Relaxed structures from a DFT study of the reaction Si-N + HF → Si-F + H-N of one molecule with one Si-N bond in amorphous Si3N4

They can include metastable forms, forms that only their symmetry keeps from distorting, and reference structures, such as a clean host or a free molecule. Many lattices were held, and may come from another functional. Learned potentials proposed many of the starting structures, and made any amorphous part.

A cell of the film after the reaction (1 F, 1 H, 64 N and 48 Si atoms), relaxed in r2SCAN+rVV10:
114
Lattice="10.6199 -0.1581 -0.1058 -0.1581 10.6905 -0.1411 -0.1058 -0.1411 10.4792" pbc="T T T"
N 7.158 5.921 -0.084
Si 9.926 3.55 0.056
Si 0.389 1.435 0.161
N 8.572 9.388 0.22
N 4.091 1.623 0.266
N 9.406 1.89 0.275
N 5.359 4.241 0.336
Si 8.85 5.746 0.265
N 3.472 9.463 0.347
N 2.193 6.561 0.413
Si 6.987 10.058 0.36
Si 4.609 8.11 0.647
N 9.863 6.973 0.823
N 6.996 0.941 1.13
Si 3.361 0.327 1.194
Si 4.443 3.094 1.15
N 8.93 4.338 1.23
Si 5.944 5.652 1.161
N 6.057 8.894 1.227
Si 0.928 7.296 1.369
Si 9.383 8.481 1.445
N 1.62 1.104 1.524
N 2.949 3.949 1.576
N 4.574 6.651 1.615
N 0.46 9.068 1.74
Si 3.035 5.734 2.041
N 5.335 2.464 2.526
Si 1.878 2.883 2.455
Si 0.568 10.616 2.535
N 6.698 5.29 2.647
Si 6.82 1.515 2.712
N 3.801 0.192 2.845
N 9.869 0.473 2.776
Si 8.2 4.419 2.75
N 1.53 6.427 2.805
N 8.291 8.149 2.793
Si 6.694 8.831 2.914
N 0.33 3.357 2.979
N 8.064 2.664 3.139
Si 9.692 2.026 3.281
N 6.748 -0.146 3.613
Si 4.253 1.714 3.578
N 9.303 5.414 3.674
N 3.976 5.3 3.753
N 2.86 2.597 3.855
Si 5.602 5.83 3.858
Si 2.969 9.943 4.002
Si 9.069 7.18 4.1
N 5.777 7.715 4.054
N 2.885 8.233 4.095
N 1.359 10.519 4.107
Si 1.478 7.311 4.344
Si 0.032 4.492 4.457
N -0.044 8.187 4.453
Si 3.221 4.064 4.715
N 5.159 1.53 4.974
N 9.856 2.793 5.044
Si 4.313 8.182 5.037
Si 5.889 0.018 5.092
N 1.659 4.577 5.146
Si 0.206 9.771 5.174
N 4.276 9.869 5.157
H 8.877 3.034 5.281
N 6.387 5.54 5.357
N 8.187 7.614 5.533
N 9.751 0.081 5.564
F 10.185 5.296 5.754
Si 6.532 7.18 5.886
N 1.594 6.989 6.089
N 4.054 3.661 6.192
Si 10.231 1.615 6.293
Si 5.174 2.36 6.414
N 4.854 7.472 6.448
N 6.666 10.488 6.38
N 6.755 2.934 6.457
Si 8.516 -0.078 6.729
Si 6.731 4.629 6.695
Si 1.665 5.402 6.669
N 0.85 9.572 6.784
Si 8.571 7.721 7.227
N 8.342 4.518 7.344
N 8.901 1.513 7.403
N 1.01 1.737 7.37
Si 0.952 7.961 7.353
Si 7.919 2.849 7.697
N 0.647 4.459 7.717
N 10.029 6.94 7.744
N 6.958 7.279 7.666
N 8.793 9.343 7.652
Si 3.962 4.326 7.796
N 5.038 1.406 7.912
Si 9.826 5.186 7.933
N 2.921 5.629 7.907
Si 6.018 -0.001 8.057
Si 1.174 0.156 8.082
N 5.607 4.716 8.091
Si 5.332 7.732 8.097
Si 1.357 3.118 8.489
N 4.905 9.399 8.453
N 2.084 8.106 8.641
N 3.079 3.09 8.653
N 2.709 0.18 8.813
Si 3.721 1.564 9.028
Si 3.224 9.343 9.076
Si 8.948 9.924 9.208
N 7.35 0.067 9.338
N 7.287 2.893 9.325
Si 2.785 6.652 9.311
N 0.086 0.029 9.487
N 4.45 7.187 9.524
Si 6.373 4.355 9.567
N 9.638 4.79 9.557
N 0.733 2.854 10.059
Si 7.681 1.57 10.317

A cell of the film after the reaction (1 F, 1 H, 64 N and 48 Si atoms), relaxed in r2SCAN+rVV10:
114
Lattice="10.3632 -0.0408 -0.1365 -0.0434 10.8633 -0.0032 -0.1375 -0.0039 10.6154" pbc="T T T"
Si 5.638 2.209 0.13
N 7.376 10.543 0.206
N 4.672 3.624 0.436
N 10.034 4.357 0.43
N 7.224 5.538 0.376
N 4.574 6.369 0.391
N 2.204 7.432 0.355
Si 1.369 8.946 0.366
Si 2.908 3.825 0.482
N 1.794 2.395 0.624
N 2.523 10.197 0.759
Si 5.583 5.105 0.926
Si 8.995 7.866 0.9
N 9.112 1.796 0.97
N 10.259 9.018 1.091
Si 0.18 2.871 1.204
Si 8.698 5.063 1.27
Si 2.246 0.896 1.449
Si 3.204 6.597 1.462
N 6.26 1.763 1.747
N 2.512 5.013 1.779
N 7.524 8.202 1.788
Si 7.239 9.903 1.82
N 9.492 6.531 1.944
Si 7.872 2.217 2.192
N 7.944 3.918 2.266
N 3.572 1.414 2.382
N 0.939 0.478 2.471
N 5.609 10.143 2.566
N 5.497 5.25 2.678
Si -0.017 9.907 2.691
Si 5.203 0.945 2.801
N 0.634 3.142 2.906
N 3.707 7.41 2.891
N 8.648 10.217 2.901
Si 1.698 4.514 3.229
Si 6.911 4.612 3.406
Si 10.272 7.057 3.429
Si 7.48 7.58 3.428
Si 4.676 8.895 3.365
Si 0.763 1.639 3.712
N 0.836 8.636 3.659
N 7.916 1.641 3.849
Si 4.891 6.454 3.767
Si 3.403 2.162 3.951
N 5.887 7.871 3.998
N 7.587 5.992 4.051
N 3.034 3.863 4.158
N 0.868 5.761 4.155
Si 8.634 0.227 4.362
N 4.91 1.517 4.396
F 9.016 3.754 4.528
N 8.965 7.82 4.521
N 3.564 9.506 4.518
N 10.232 0.664 4.695
N 6.503 3.654 4.694
N 2.086 1.596 4.849
Si 2.024 8.716 4.899
Si 7.848 2.693 5.231
N 4.504 5.811 5.543
Si 8.141 6.392 5.639
Si 3.39 4.314 5.755
Si 1.207 0.605 5.895
Si 0.983 5.867 5.933
N 2.123 7.273 5.924
N 8.149 10.373 5.853
Si 5.274 1.812 6.033
Si 5.837 4.56 5.972
Si 8.811 8.807 6.041
H 9.956 3.207 6.078
N 1.94 9.913 6.247
Si 3.811 9.964 6.204
N 9.675 5.735 6.281
N 6.907 1.703 6.452
N 4.659 3.414 6.465
N 7.544 7.79 6.546
N 9.123 2.923 6.616
N 7.219 5.191 6.624
N 2.009 4.652 6.73
N 4.377 0.597 6.839
Si 3.623 7.132 6.794
N 4.652 8.531 6.794
Si 8.692 4.615 7.205
N 10.045 8.755 7.184
Si 7.597 0.345 7.304
N 0.654 0.799 7.473
Si 6.266 8.347 7.506
Si 9.911 1.919 7.92
Si 1.086 9.973 7.967
N 6.611 9.976 8.122
Si 3.63 1.027 8.346
Si 1.987 3.719 8.322
N 3.023 2.499 8.442
N 3.379 6.947 8.496
N 8.718 0.916 8.607
N 2.703 10.439 8.635
N 0.304 3.387 8.677
N 6.144 7.079 8.749
Si 9.993 7.851 8.681
N 8.534 5.018 8.814
N 0.47 6.357 8.927
Si 10.144 4.784 9.405
N 0.708 9.086 9.4
Si 7.511 6.265 9.473
Si 2.063 6.425 9.502
Si 4.688 7.339 9.626
N 2.233 4.735 9.73
Si 5.971 10.231 9.711
N 6.819 2.345 9.79
N 8.67 7.543 9.834
N 4.686 0.69 9.908
N 4.771 9.015 10.06
Si 3.5 10.161 10.095
Si 8.006 1.254 10.187

A cell of the film after the reaction (1 F, 1 H, 64 N and 48 Si atoms), relaxed in r2SCAN+rVV10:
114
Lattice="10.575 -0.0639 0.2611 -0.0641 10.5987 0.2634 0.2628 0.2641 11.0132" pbc="T T T"
N 5.795 4.855 0.311
N 2.029 1.371 0.426
Si 6.717 3.374 0.362
Si 9.247 5.038 0.441
Si 6.732 6.397 0.375
N 1.371 6.849 0.744
Si 4.167 4.884 0.931
N 8.304 3.73 0.983
Si 2.771 7.754 1.153
Si 5.81 0.836 1.533
N 4.069 6.545 1.598
Si 2.893 2.029 1.822
N 6.435 2.389 1.778
N 7.303 10.538 1.842
N 10.246 10.37 1.889
N 3.538 3.667 2.009
N 9.501 5.771 1.975
N 6.853 6.556 2.1
N 4.942 8.889 2.097
N 4.163 0.81 2.203
Si 0.434 6.49 2.201
N 2.29 9.139 2.169
Si 8.812 0.071 2.501
Si 7.975 2.906 2.495
Si 5.34 7.263 2.545
Si 0.72 9.543 2.72
Si 3.705 9.79 2.906
N 1.63 2.493 3.031
Si 8.098 5.719 2.99
N 0.04 7.987 2.969
N 9.108 1.71 3.106
Si 2.385 4.081 3.226
N 1.331 5.47 3.252
Si 0.203 1.765 3.683
N 7.602 4.148 3.661
F 2.975 7.179 3.858
N 8.399 9.47 3.97
N 0.564 10.638 4.132
N 5.337 7.038 4.323
H 5.031 6.047 4.378
N 8.375 6.686 4.36
Si 9.37 8.079 4.361
N 3.782 9.408 4.542
N 3.141 4.607 4.724
Si 1.924 5.842 4.934
Si 6.815 3.869 5.21
N 6.267 0.242 5.327
Si 6.962 6.888 5.279
Si 3.863 7.83 5.264
N 5.294 3.009 5.48
Si 7.629 9.896 5.475
N 10.476 2.329 5.56
N 0.688 5.045 5.84
Si 4.672 10.02 5.829
N 8.995 0.16 5.936
N 6.44 5.398 5.921
N 10.169 8.431 5.86
Si 3.791 3.72 6.04
Si 10.59 10.134 5.991
N 2.607 7.003 6.08
N 7.278 8.306 6.158
N 4.031 0.725 6.294
Si 5.555 1.527 6.328
N 7.785 2.9 6.266
Si 0.838 3.413 6.336
Si 9.057 1.794 6.364
N 2.412 2.724 6.527
N 4.716 8.529 6.683
N 1.053 0.22 6.84
Si 2.606 1.084 7.112
Si 9.705 7.777 7.376
N 4.288 4.577 7.545
Si 5.836 5.307 7.541
Si 10.377 5.437 7.491
N 8.815 6.267 7.473
Si 6.193 8.367 7.573
N 0.439 6.978 7.722
Si 2.076 7.301 7.697
N 5.994 1.821 7.968
Si 7.387 2.83 8.023
N 8.766 1.527 8.114
N 10.502 3.805 8.122
N 7.055 4.452 8.431
N 6.252 6.8 8.351
N 2.109 8.843 8.4
N 9.621 9.14 8.413
N 6.763 9.668 8.418
Si 0.63 9.77 8.505
Si 8.286 10.203 8.647
N 3.204 0.78 8.803
Si 7.774 5.977 8.785
N 2.466 6.156 8.84
Si 3.319 4.694 8.987
N 2.26 3.316 9.187
Si 0.603 3.564 9.437
Si 5.788 1.638 9.656
Si 2.687 9.804 9.677
Si 8.908 1.63 9.864
Si 3.146 2.083 9.976
N 7.376 2.477 10.064
N 1.034 10.242 10.126
N 8.612 10.554 10.339
N 4.677 2.614 10.401
N 0.418 4.994 10.427
N 8.376 6.214 10.419
N 10.419 2.108 10.456
Si 1.881 5.974 10.479
N 3.374 5.124 10.676
N 5.921 0.263 10.833
N 3.674 8.904 10.763
Si 0.759 0.88 11.025
N 6.67 8.389 11.032
Si 5.208 9.244 11.342
Si 7.458 9.956 11.361
